Relaxed structures from a DFT study of an adlayer of MeCp on Ir(211)

They can include metastable forms and reference structures, such as a clean host or a free molecule. Learned potentials proposed many of the starting structures, and made any amorphous part.

A slab (C42H49Ir120), relaxed in rev-vdW-DF2 with the first 60 atoms held:
211
Lattice="13.643 0 0 -2.7286 13.3674 0 0 0 27.5" pbc="T T F"
Ir 6.822 0 6
Ir -0.273 1.337 6
Ir 6.276 2.674 6
Ir -0.819 4.01 6
Ir 5.73 5.347 6
Ir -1.364 6.684 6
Ir 5.184 8.02 6
Ir -1.91 9.357 6
Ir 4.639 10.694 6
Ir -2.456 12.031 6
Ir 2.183 0.446 6.788
Ir 8.732 1.782 6.788
Ir 1.637 3.119 6.788
Ir 8.186 4.456 6.788
Ir 1.091 5.792 6.788
Ir 7.64 7.129 6.788
Ir 0.546 8.466 6.788
Ir 7.094 9.803 6.788
Ir 0 11.139 6.788
Ir 6.549 12.476 6.788
Ir 11.187 0.891 7.575
Ir 4.093 2.228 7.575
Ir 10.642 3.565 7.575
Ir 3.547 4.901 7.575
Ir 10.096 6.238 7.575
Ir 3.002 7.575 7.575
Ir 9.55 8.912 7.575
Ir 2.456 10.248 7.575
Ir 9.004 11.585 7.575
Ir 1.91 12.922 7.575
Ir 0 0 8.363
Ir 6.549 1.337 8.363
Ir -0.546 2.674 8.363
Ir 6.003 4.01 8.363
Ir -1.091 5.347 8.363
Ir 5.457 6.684 8.363
Ir -1.637 8.02 8.363
Ir 4.912 9.357 8.363
Ir -2.183 10.694 8.363
Ir 4.366 12.031 8.363
Ir 9.004 0.446 9.151
Ir 1.91 1.782 9.151
Ir 8.459 3.119 9.151
Ir 1.364 4.456 9.151
Ir 7.913 5.792 9.151
Ir 0.819 7.129 9.151
Ir 7.367 8.466 9.151
Ir 0.273 9.803 9.151
Ir 6.822 11.139 9.151
Ir -0.273 12.476 9.151
Ir 4.366 0.891 9.938
Ir 10.914 2.228 9.938
Ir 3.82 3.565 9.938
Ir 10.369 4.901 9.938
Ir 3.274 6.238 9.938
Ir 9.823 7.575 9.938
Ir 2.729 8.912 9.938
Ir 9.277 10.248 9.938
Ir 2.183 11.585 9.938
Ir 8.732 12.922 9.938
Ir 13.351 1.338 10.72
Ir 6.251 2.665 10.707
Ir 12.811 4.006 10.724
Ir 5.708 5.344 10.693
Ir 12.261 6.675 10.725
Ir 5.159 8.018 10.699
Ir 11.711 9.347 10.719
Ir 4.614 10.702 10.709
Ir 11.166 12.026 10.709
Ir 4.074 13.359 10.708
Ir 2.172 0.429 11.493
Ir 8.709 1.768 11.474
Ir 1.623 3.12 11.473
Ir 8.158 4.449 11.47
Ir 1.074 5.781 11.482
Ir 7.622 7.115 11.469
Ir 0.524 8.476 11.505
Ir 7.072 9.798 11.453
Ir -0.026 11.132 11.498
Ir 6.52 12.484 11.48
Ir 11.188 0.888 12.27
Ir 4.105 2.228 12.292
Ir 10.671 3.56 12.297
Ir 3.528 4.916 12.296
Ir 10.104 6.234 12.279
Ir 2.993 7.582 12.287
Ir 9.575 8.89 12.322
Ir 2.44 10.257 12.304
Ir 9.016 11.581 12.293
Ir 1.899 12.918 12.303
Ir 11.419 10.686 13.039
Ir 0.006 0.024 13.089
Ir 6.559 1.314 13.073
Ir -0.535 2.671 13.123
Ir 5.995 4.022 13.068
Ir -1.083 5.34 13.127
Ir 5.462 6.686 13.054
Ir -1.629 7.984 13.121
Ir 4.916 9.368 13.057
Ir 4.351 12.027 13.148
Ir 8.414 3.089 13.722
Ir 7.331 8.482 13.747
Ir 1.898 1.782 13.78
Ir 0.797 7.111 13.784
Ir 6.781 11.113 13.753
Ir 8.941 0.395 13.945
Ir 1.322 4.425 13.937
Ir 7.831 5.805 13.851
Ir -0.337 12.504 13.924
Ir 0.219 9.748 13.952
Ir 10.808 2.204 14.535
Ir 3.777 3.551 14.535
Ir 10.244 4.848 14.535
Ir 8.709 12.887 14.504
Ir 4.437 0.937 14.608
Ir 3.305 6.263 14.568
Ir 9.743 7.546 14.574
Ir 2.798 8.925 14.574
Ir 9.145 10.236 14.594
Ir 2.13 11.585 14.583
H 6.584 2.123 15.724
C -1.044 10.206 15.702
C -1.324 11.661 15.686
H -1.831 9.461 15.815
H -2.334 12.058 15.767
H 5.148 9.33 15.93
C 0.938 4.233 16.041
C 7.928 5.847 15.997
H 5.598 6.743 15.956
C 4.589 7.135 16.036
C 4.342 8.601 16.025
C 5.546 2.159 16.063
C 0.307 10.025 16.125
C -0.142 12.336 16.112
C 9.279 0.345 16.155
C 8.844 4.716 16.221
C 4.893 3.462 16.345
H 1.928 4.671 16.299
C 9.821 1.718 16.388
H 8.405 3.742 16.396
H 5.51 4.366 16.374
H 6.935 5.744 16.45
H -0.228 6.13 16.424
C 8.731 7.043 16.394
C 0.957 11.353 16.398
C 7.753 12.848 16.361
H 1.444 2.064 16.541
C 11.657 0.286 16.57
C 11.241 1.688 16.593
H 0.653 9.12 16.614
H 9.701 9.19 16.561
H 4.922 12.335 16.555
H -0.151 13.322 16.569
C -0.02 5.112 16.748
C 10.135 5.172 16.657
C 0.866 2.953 16.798
C 10.063 6.636 16.769
C 3.166 8.822 16.829
C 9.142 10.117 16.782
H 7.61 11.851 16.76
H 7.292 0.669 16.947
C 4.896 1.16 16.863
H 9.191 2.466 16.851
C 3.549 6.544 16.852
H 8.242 7.886 16.87
H 11.828 2.482 17.045
H 6.997 9.354 16.979
C 5.343 13.272 16.952
H 9.855 13.305 17.021
H 5.351 0.208 17.107
H 10.874 4.585 17.199
H 12.026 7.442 17.21
H 3.613 5.569 17.319
H 2.916 9.778 17.264
C 3.963 3.177 17.434
C 2.707 7.576 17.35
C 7.836 9.876 17.438
C 3.958 1.84 17.746
C 11.026 7.367 17.661
H 10.928 11.211 17.686
C 9.884 10.913 17.775
C 1.615 11.49 17.779
H 2.707 11.623 17.753
C 0.096 3.127 17.914
C -0.453 4.477 17.875
H 10.687 8.377 17.92
H 3.339 3.899 17.958
H 0.64 7.636 18.003
H 5.644 13.1 18.004
H 1.2 12.347 18.317
C 1.65 7.411 18.386
H 1.399 10.604 18.398
H 2.418 0.54 18.58
H 11.138 6.805 18.605
H 12.56 4.901 18.66
C 7.831 10.472 18.67
H 0.187 1.149 18.782
H 1.618 6.385 18.773
C 3.193 1.261 18.891
C 9.114 11.112 18.892
C -0.176 2.158 19.023
H 12.387 2.082 19.235
H 1.83 8.107 19.223
H 2.688 2.06 19.448
H 6.996 10.483 19.373
H 3.862 0.731 19.588
H 0.306 2.474 19.964
C 9.499 11.854 20.131
H 10.553 12.169 20.098
H 8.884 12.762 20.26
H 9.355 11.241 21.035

A slab (C48H56Ir120), relaxed in rev-vdW-DF2 with the first 60 atoms held:
224
Lattice="13.643 0 0 -2.7286 13.3674 0 0 0 27.5" pbc="T T F"
Ir 6.822 0 6
Ir -0.273 1.337 6
Ir 6.276 2.674 6
Ir -0.819 4.01 6
Ir 5.73 5.347 6
Ir -1.364 6.684 6
Ir 5.184 8.02 6
Ir -1.91 9.357 6
Ir 4.639 10.694 6
Ir -2.456 12.031 6
Ir 2.183 0.446 6.788
Ir 8.732 1.782 6.788
Ir 1.637 3.119 6.788
Ir 8.186 4.456 6.788
Ir 1.091 5.792 6.788
Ir 7.64 7.129 6.788
Ir 0.546 8.466 6.788
Ir 7.094 9.803 6.788
Ir 0 11.139 6.788
Ir 6.549 12.476 6.788
Ir 11.187 0.891 7.575
Ir 4.093 2.228 7.575
Ir 10.642 3.565 7.575
Ir 3.547 4.901 7.575
Ir 10.096 6.238 7.575
Ir 3.002 7.575 7.575
Ir 9.55 8.912 7.575
Ir 2.456 10.248 7.575
Ir 9.004 11.585 7.575
Ir 1.91 12.922 7.575
Ir 0 0 8.363
Ir 6.549 1.337 8.363
Ir -0.546 2.674 8.363
Ir 6.003 4.01 8.363
Ir -1.091 5.347 8.363
Ir 5.457 6.684 8.363
Ir -1.637 8.02 8.363
Ir 4.912 9.357 8.363
Ir -2.183 10.694 8.363
Ir 4.366 12.031 8.363
Ir 9.004 0.446 9.151
Ir 1.91 1.782 9.151
Ir 8.459 3.119 9.151
Ir 1.364 4.456 9.151
Ir 7.913 5.792 9.151
Ir 0.819 7.129 9.151
Ir 7.367 8.466 9.151
Ir 0.273 9.803 9.151
Ir 6.822 11.139 9.151
Ir -0.273 12.476 9.151
Ir 4.366 0.891 9.938
Ir 10.914 2.228 9.938
Ir 3.82 3.565 9.938
Ir 10.369 4.901 9.938
Ir 3.274 6.238 9.938
Ir 9.823 7.575 9.938
Ir 2.729 8.912 9.938
Ir 9.277 10.248 9.938
Ir 2.183 11.585 9.938
Ir 8.732 12.922 9.938
Ir 13.364 1.328 10.716
Ir 6.247 2.666 10.703
Ir 12.801 4.018 10.702
Ir 5.71 5.356 10.723
Ir 12.271 6.67 10.713
Ir 5.178 8.012 10.716
Ir 11.704 9.349 10.703
Ir 4.615 10.701 10.702
Ir 11.167 12.039 10.723
Ir 4.086 13.354 10.713
Ir 8.137 4.444 11.44
Ir -0.049 11.128 11.44
Ir 2.158 0.444 11.487
Ir 8.72 1.761 11.469
Ir 1.593 3.106 11.473
Ir 1.059 5.791 11.487
Ir 7.615 7.128 11.487
Ir 0.534 8.444 11.469
Ir 7.05 9.79 11.473
Ir 6.516 12.475 11.487
Ir 11.203 0.884 12.262
Ir 4.073 2.229 12.301
Ir 10.657 3.58 12.271
Ir 3.561 4.88 12.3
Ir 10.122 6.214 12.304
Ir 3.017 7.568 12.261
Ir 9.531 8.913 12.301
Ir 2.471 10.263 12.271
Ir 9.018 11.564 12.3
Ir 1.937 12.898 12.304
Ir 6.514 1.342 13.039
Ir 11.971 8.026 13.039
Ir 13.071 2.678 13.058
Ir 5.986 3.991 13.112
Ir 4.885 9.361 13.059
Ir 11.443 10.674 13.112
Ir 12.545 5.332 13.378
Ir 5.468 6.665 13.369
Ir 4.359 12.015 13.377
Ir -2.718 13.349 13.368
Ir 8.418 3.126 13.748
Ir 0.233 9.809 13.748
Ir 1.378 4.427 13.78
Ir 7.926 5.727 13.754
Ir 6.835 11.11 13.78
Ir -0.26 12.411 13.754
Ir 8.907 0.552 13.897
Ir 1.877 1.867 13.851
Ir 0.722 7.236 13.897
Ir 7.334 8.551 13.851
Ir 10.87 2.248 14.486
Ir 3.119 6.217 14.534
Ir 2.685 8.932 14.486
Ir 8.576 12.9 14.533
Ir 4.217 0.842 14.556
Ir 3.879 3.572 14.64
Ir 9.674 7.526 14.556
Ir 9.336 10.256 14.64
Ir 10.238 4.816 14.656
Ir 2.052 11.499 14.656
C -0.518 5.399 15.515
C 4.939 12.081 15.514
C 5.907 6.5 15.568
C -2.278 13.185 15.567
C 7.33 6.027 15.71
C -0.855 12.711 15.71
C 7.852 0.159 15.794
C 0.818 4.762 15.758
C -0.333 6.844 15.794
C 6.274 11.444 15.757
H 6.823 2.047 15.885
H 12.317 2.453 15.909
H -1.361 8.732 15.884
H 4.129 9.134 15.911
C 0.451 1.19 16.04
H 12.284 4.888 15.995
H 5.136 5.833 15.975
C 5.907 7.873 16.041
H 4.097 11.57 15.994
H 10.594 12.517 15.974
C 9.222 0.388 16.135
C 2.737 0.53 16.093
H 5.766 0.619 16.065
C 1.783 1.665 16.076
C 1.037 7.074 16.135
C 8.194 7.213 16.093
H 11.224 7.305 16.064
C 7.239 8.348 16.076
C 1.796 5.833 16.17
C 7.252 12.515 16.169
C 6.77 1.043 16.317
H 7.469 5.122 16.294
C -1.415 7.729 16.316
H -0.716 11.806 16.294
H 0.795 3.856 16.356
H 6.251 10.538 16.355
H 9.565 1.297 16.623
H 2.037 2.589 16.571
H 1.38 7.982 16.624
H 7.493 9.272 16.571
C 12.936 1.848 16.663
H 6.501 3.67 16.704
C 4.75 8.531 16.665
H -1.687 10.356 16.704
H 4.271 2.272 16.818
H 9.727 8.955 16.819
H 8.482 3.02 16.896
C 4.274 3.373 16.85
C 10.035 4.665 16.859
H 9.348 5.516 16.931
H 0.29 9.71 16.895
C 9.73 10.057 16.851
C 1.85 11.349 16.859
H 1.167 12.203 16.93
H 3.296 0.451 17.044
H 2.468 5.646 17.017
H 8.753 7.134 17.044
H 7.924 12.327 17.016
H 12.25 1.099 17.085
H 4.065 7.781 17.089
C 5.592 3.897 17.244
C 11.047 10.582 17.244
C 9.393 3.419 17.333
C 1.201 10.107 17.335
H 6.814 1.127 17.418
H -0.425 2.574 17.438
H -1.373 7.813 17.417
H 5.032 9.258 17.439
C 11.14 4.86 17.834
C 2.955 11.539 17.835
C 3.385 3.892 17.924
H 11.781 5.735 17.886
C 8.84 10.576 17.924
H 3.6 12.411 17.888
H 2.33 3.657 18.058
H 7.786 10.339 18.059
C 10.049 2.922 18.429
C 5.501 4.682 18.361
C 1.851 9.609 18.433
C 10.955 11.37 18.36
C 11.139 3.836 18.734
C 2.946 10.517 18.738
C 4.112 4.662 18.787
H 7.59 5.061 18.759
H 6.559 6.514 18.795
C 9.567 11.348 18.785
H -0.599 11.755 18.755
H -1.635 13.205 18.792
H 8.762 1.26 18.932
H 0.554 7.954 18.934
C 6.597 5.437 19.045
C -1.594 12.127 19.042
H 10.5 0.919 19.112
H 2.29 7.606 19.125
C 9.725 1.699 19.228
C 1.518 8.39 19.234
H 11.81 3.733 19.589
H 3.614 10.413 19.595
H 3.729 5.154 19.683
H 9.182 11.84 19.681
H 6.509 5.365 20.141
H -1.68 12.055 20.138
H 9.673 1.933 20.303
H 1.46 8.628 20.308

A slab (C48H56Ir120), relaxed in rev-vdW-DF2 with the first 60 atoms held:
224
Lattice="13.643 0 0 -2.7286 13.3674 0 0 0 27.5" pbc="T T F"
Ir 6.822 0 6
Ir -0.273 1.337 6
Ir 6.276 2.674 6
Ir -0.819 4.01 6
Ir 5.73 5.347 6
Ir -1.364 6.684 6
Ir 5.184 8.02 6
Ir -1.91 9.357 6
Ir 4.639 10.694 6
Ir -2.456 12.031 6
Ir 2.183 0.446 6.788
Ir 8.732 1.782 6.788
Ir 1.637 3.119 6.788
Ir 8.186 4.456 6.788
Ir 1.091 5.792 6.788
Ir 7.64 7.129 6.788
Ir 0.546 8.466 6.788
Ir 7.094 9.803 6.788
Ir 0 11.139 6.788
Ir 6.549 12.476 6.788
Ir 11.187 0.891 7.575
Ir 4.093 2.228 7.575
Ir 10.642 3.565 7.575
Ir 3.547 4.901 7.575
Ir 10.096 6.238 7.575
Ir 3.002 7.575 7.575
Ir 9.55 8.912 7.575
Ir 2.456 10.248 7.575
Ir 9.004 11.585 7.575
Ir 1.91 12.922 7.575
Ir 0 0 8.363
Ir 6.549 1.337 8.363
Ir -0.546 2.674 8.363
Ir 6.003 4.01 8.363
Ir -1.091 5.347 8.363
Ir 5.457 6.684 8.363
Ir -1.637 8.02 8.363
Ir 4.912 9.357 8.363
Ir -2.183 10.694 8.363
Ir 4.366 12.031 8.363
Ir 9.004 0.446 9.151
Ir 1.91 1.782 9.151
Ir 8.459 3.119 9.151
Ir 1.364 4.456 9.151
Ir 7.913 5.792 9.151
Ir 0.819 7.129 9.151
Ir 7.367 8.466 9.151
Ir 0.273 9.803 9.151
Ir 6.822 11.139 9.151
Ir -0.273 12.476 9.151
Ir 4.366 0.891 9.938
Ir 10.914 2.228 9.938
Ir 3.82 3.565 9.938
Ir 10.369 4.901 9.938
Ir 3.274 6.238 9.938
Ir 9.823 7.575 9.938
Ir 2.729 8.912 9.938
Ir 9.277 10.248 9.938
Ir 2.183 11.585 9.938
Ir 8.732 12.922 9.938
Ir 13.364 1.328 10.716
Ir 6.247 2.666 10.703
Ir 12.801 4.018 10.702
Ir 5.71 5.356 10.723
Ir 12.272 6.67 10.713
Ir 5.178 8.012 10.716
Ir 11.704 9.349 10.703
Ir 4.615 10.701 10.702
Ir 11.167 12.039 10.723
Ir 4.086 13.354 10.713
Ir 8.137 4.444 11.44
Ir -0.049 11.127 11.44
Ir 2.158 0.444 11.487
Ir 8.72 1.761 11.469
Ir 1.593 3.106 11.473
Ir 1.059 5.791 11.487
Ir 7.615 7.128 11.487
Ir 0.534 8.444 11.469
Ir 7.051 9.79 11.473
Ir 6.516 12.475 11.487
Ir 11.203 0.884 12.262
Ir 4.074 2.229 12.301
Ir 10.657 3.58 12.271
Ir 3.561 4.88 12.3
Ir 10.123 6.214 12.304
Ir 3.017 7.568 12.262
Ir 9.531 8.913 12.301
Ir 2.472 10.264 12.271
Ir 9.018 11.564 12.3
Ir 1.937 12.898 12.304
Ir 6.514 1.342 13.039
Ir 11.972 8.026 13.039
Ir 13.071 2.678 13.059
Ir 5.986 3.991 13.111
Ir 4.886 9.361 13.059
Ir 11.444 10.674 13.111
Ir 12.545 5.332 13.378
Ir 5.468 6.665 13.368
Ir 4.359 12.015 13.378
Ir -2.718 13.349 13.368
Ir 8.419 3.126 13.748
Ir 0.233 9.809 13.748
Ir 1.378 4.427 13.78
Ir 7.926 5.727 13.754
Ir 6.835 11.111 13.78
Ir -0.26 12.411 13.754
Ir 8.908 0.552 13.896
Ir 1.877 1.867 13.851
Ir 0.722 7.236 13.896
Ir 7.334 8.551 13.851
Ir 10.87 2.248 14.486
Ir 3.119 6.217 14.533
Ir 2.685 8.932 14.486
Ir 8.577 12.9 14.533
Ir 4.218 0.842 14.556
Ir 3.879 3.572 14.64
Ir 9.675 7.526 14.556
Ir 9.336 10.256 14.64
Ir 10.238 4.816 14.657
Ir 2.053 11.5 14.657
C -0.517 5.398 15.515
C 4.94 12.082 15.515
C 5.909 6.502 15.567
C -2.277 13.186 15.567
C 7.331 6.028 15.71
C -0.855 12.712 15.71
C 7.855 0.16 15.794
C 0.817 4.761 15.758
C -0.331 6.844 15.794
C 6.275 11.445 15.758
H 6.832 2.05 15.882
H 12.317 2.454 15.91
H -1.354 8.733 15.882
H 4.131 9.137 15.91
C 0.452 1.192 16.04
H 12.284 4.889 15.996
H 5.137 5.835 15.974
C 5.909 7.875 16.04
H 4.098 11.573 15.996
H 10.594 12.519 15.974
C 9.225 0.388 16.134
C 2.738 0.529 16.093
H 5.77 0.626 16.067
C 1.785 1.665 16.076
C 1.04 7.072 16.134
C 8.195 7.213 16.093
H 11.227 7.309 16.067
C 7.242 8.349 16.076
C 1.797 5.83 16.17
C 7.254 12.514 16.17
C 6.776 1.047 16.317
H 7.469 5.122 16.293
C -1.41 7.731 16.317
H -0.717 11.806 16.293
H 0.794 3.854 16.355
H 6.251 10.538 16.356
H 9.571 1.297 16.62
H 2.039 2.59 16.57
H 1.385 7.98 16.62
H 7.497 9.274 16.57
C 12.938 1.849 16.664
H 6.502 3.671 16.702
C 4.752 8.533 16.664
H -1.684 10.354 16.703
H 4.272 2.272 16.819
H 9.73 8.956 16.819
H 8.49 3.014 16.901
C 4.275 3.373 16.85
C 10.035 4.666 16.86
H 9.341 5.511 16.933
H 0.304 9.697 16.901
C 9.733 10.057 16.851
C 1.848 11.349 16.86
H 1.155 12.194 16.933
H 3.297 0.45 17.044
H 2.469 5.642 17.017
H 8.755 7.133 17.044
H 7.926 12.326 17.017
H 12.253 1.099 17.086
H 4.067 7.783 17.087
C 5.593 3.897 17.244
C 11.05 10.581 17.244
C 9.402 3.415 17.335
C 1.216 10.099 17.335
H 6.822 1.134 17.418
H -0.423 2.575 17.439
H -1.364 7.818 17.418
H 5.034 9.259 17.439
C 11.14 4.867 17.833
C 2.954 11.551 17.833
C 3.387 3.891 17.925
H 11.776 5.746 17.884
C 8.844 10.575 17.926
H 3.589 12.43 17.884
H 2.333 3.655 18.061
H 7.79 10.338 18.062
C 10.063 2.922 18.429
C 5.503 4.682 18.361
C 1.877 9.605 18.429
C 10.96 11.366 18.362
C 11.147 3.842 18.733
C 2.961 10.526 18.733
C 4.115 4.661 18.788
H 7.592 5.057 18.765
H 6.565 6.513 18.785
C 9.572 11.344 18.788
H -0.594 11.741 18.765
H -1.621 13.197 18.785
H 8.789 1.249 18.933
H 0.605 7.932 18.932
C 6.598 5.438 19.044
C -1.588 12.122 19.044
H 10.531 0.922 19.111
H 2.346 7.606 19.111
C 9.75 1.696 19.227
C 1.564 8.379 19.227
H 11.82 3.743 19.586
H 3.634 10.427 19.586
H 3.732 5.151 19.686
H 9.19 11.834 19.686
H 6.506 5.374 20.139
H -1.681 12.059 20.14
H 9.697 1.929 20.303
H 1.51 8.613 20.302
